Relaxed surfaces of NaBiS2 (I41/amd)

Miller indices refer to the conventional cell with roughly a = 5.7 Å, c = 11.5 Å. A slab's termination, or an adsorbate's site, needn't be the most stable one. Unless it was free, the lattice is the bulk crystal's, which may come from another functional.

A (100) slab (8 Bi, 8 Na and 16 S atoms), relaxed in r2SCAN with the first 16 atoms held:
32
Lattice="5.6569 0 0 0 11.689 0 0 0 23.3053" pbc="T T F"
Bi 2.828 0 10.238
S 0 0.106 10.238
S 2.828 2.817 10.238
Bi 0 2.922 10.238
S 0 5.739 10.238
Na 2.828 5.844 10.238
Na 0 8.767 10.238
S 2.828 8.872 10.238
Na 0 0 13.067
Na 2.828 2.922 13.067
S 0 3.028 13.067
Bi 0 5.844 13.067
S 2.828 5.95 13.067
S 0 8.661 13.067
Bi 2.828 8.767 13.067
S 2.828 11.583 13.067
Na 0 0.02 7.45
Na 2.828 2.903 7.45
S 2.828 5.916 7.434
S 0 8.696 7.434
S 0 3.02 7.582
Bi 0 5.808 7.616
Bi 2.828 8.803 7.616
S 2.828 11.592 7.582
Bi 0 2.959 15.689
S 0 5.747 15.723
S 2.828 8.864 15.723
Bi 2.828 11.652 15.689
S 0 0.071 15.871
S 2.828 2.851 15.871
Na 2.828 5.864 15.856
Na 0 8.747 15.856

A (101) slab (6 Bi, 6 Na and 12 S atoms), relaxed in r2SCAN with the first 8 atoms held:
24
Lattice="5.6569 0 0 -2.8284 6.4929 0 0 0 28.8228" pbc="T T F"
Na 2.828 0.166 12.502
S 0 0.261 12.548
Bi 0 2.797 13.775
S 2.828 2.892 13.821
S 0 5.332 15.002
Bi 2.828 5.427 15.048
S 0 1.469 16.275
Na 2.828 1.564 16.321
S 0 2.732 7.434
Na 2.828 2.797 7.463
S 2.828 5.385 8.551
Bi 0 5.151 8.717
Bi 0 1.404 9.705
S 2.828 1.362 9.851
S 0 4.045 11.033
Na 2.828 4.058 11.177
Na 0 4.165 17.646
S 2.828 4.178 17.789
S 2.828 0.369 18.972
Bi 0 0.326 19.118
Bi 2.828 3.073 20.106
S 0 2.839 20.272
Na 0 5.426 21.36
S 2.828 5.491 21.389

A (103) slab (8 Bi, 8 Na and 16 S atoms), relaxed in r2SCAN with the first 12 atoms held:
32
Lattice="5.6569 0 0 -2.8284 10.3033 0 0 0 26.8531" pbc="T T F"
Na 0 2.644 11.421
S 2.828 2.703 11.508
S 2.828 6.571 12.136
Na 0 6.63 12.223
S 0 0.254 12.939
Bi 2.828 0.314 13.025
Bi 2.828 4.301 13.828
S 0 4.361 13.915
Na 2.828 8.288 14.63
S 0 8.348 14.717
S 2.828 1.912 15.345
Na 0 1.972 15.432
S 2.828 3.4 7.409
Bi 0 3.136 7.588
S 2.828 7.327 8.298
Na 0 7.419 8.275
S 0 1.021 8.861
Na 2.828 1.116 9.144
S 0 4.895 9.567
Bi 2.828 5.039 9.581
Bi 2.828 8.804 10.621
S 0 8.98 10.612
S 2.828 5.938 16.241
Bi 0 6.114 16.232
Bi 0 9.879 17.272
S 2.828 10.024 17.286
Na 2.828 3.499 17.709
S 0 3.595 17.992
Na 2.828 7.5 18.578
S 0 7.591 18.555
Bi 0 1.479 19.265
S 2.828 1.215 19.444

A (105) slab (10 Bi, 10 Na and 20 S atoms), relaxed in r2SCAN with the first 16 atoms held:
40
Lattice="5.6569 0 0 -2.8284 15.3022 0 0 0 26.163" pbc="T T F"
Na 0 0.734 11.191
S 2.828 0.775 11.288
Bi 2.828 7.078 11.731
S 0 7.119 11.829
S 2.828 13.382 12.174
Bi 0 13.423 12.271
S 2.828 4.424 12.714
Na 0 4.464 12.811
S 0 10.849 13.449
Na 2.828 10.809 13.352
Bi 2.828 1.85 13.892
S 0 1.891 13.989
S 2.828 8.154 14.334
Bi 0 8.195 14.432
S 0 14.498 14.874
Na 2.828 14.539 14.972
S 2.828 2.351 7.454
Bi 0 2.057 7.588
S 2.828 15.032 8.398
Na 0 15 8.579
S 2.828 6.034 9.166
Na 0 6.096 9.174
S 0 12.35 9.65
Bi 2.828 12.166 9.802
S 0 3.356 9.908
Bi 2.828 3.524 9.923
S 2.828 9.745 10.57
Na 0 9.776 10.805
Na 2.828 5.497 15.358
S 0 5.528 15.593
Bi 0 11.749 16.24
S 2.828 11.917 16.255
Bi 0 3.107 16.361
S 2.828 2.923 16.513
S 0 9.24 16.997
Na 2.828 9.177 16.989
Na 2.828 0.273 17.584
S 0 0.241 17.765
Bi 2.828 13.216 18.575
S 0 12.922 18.709
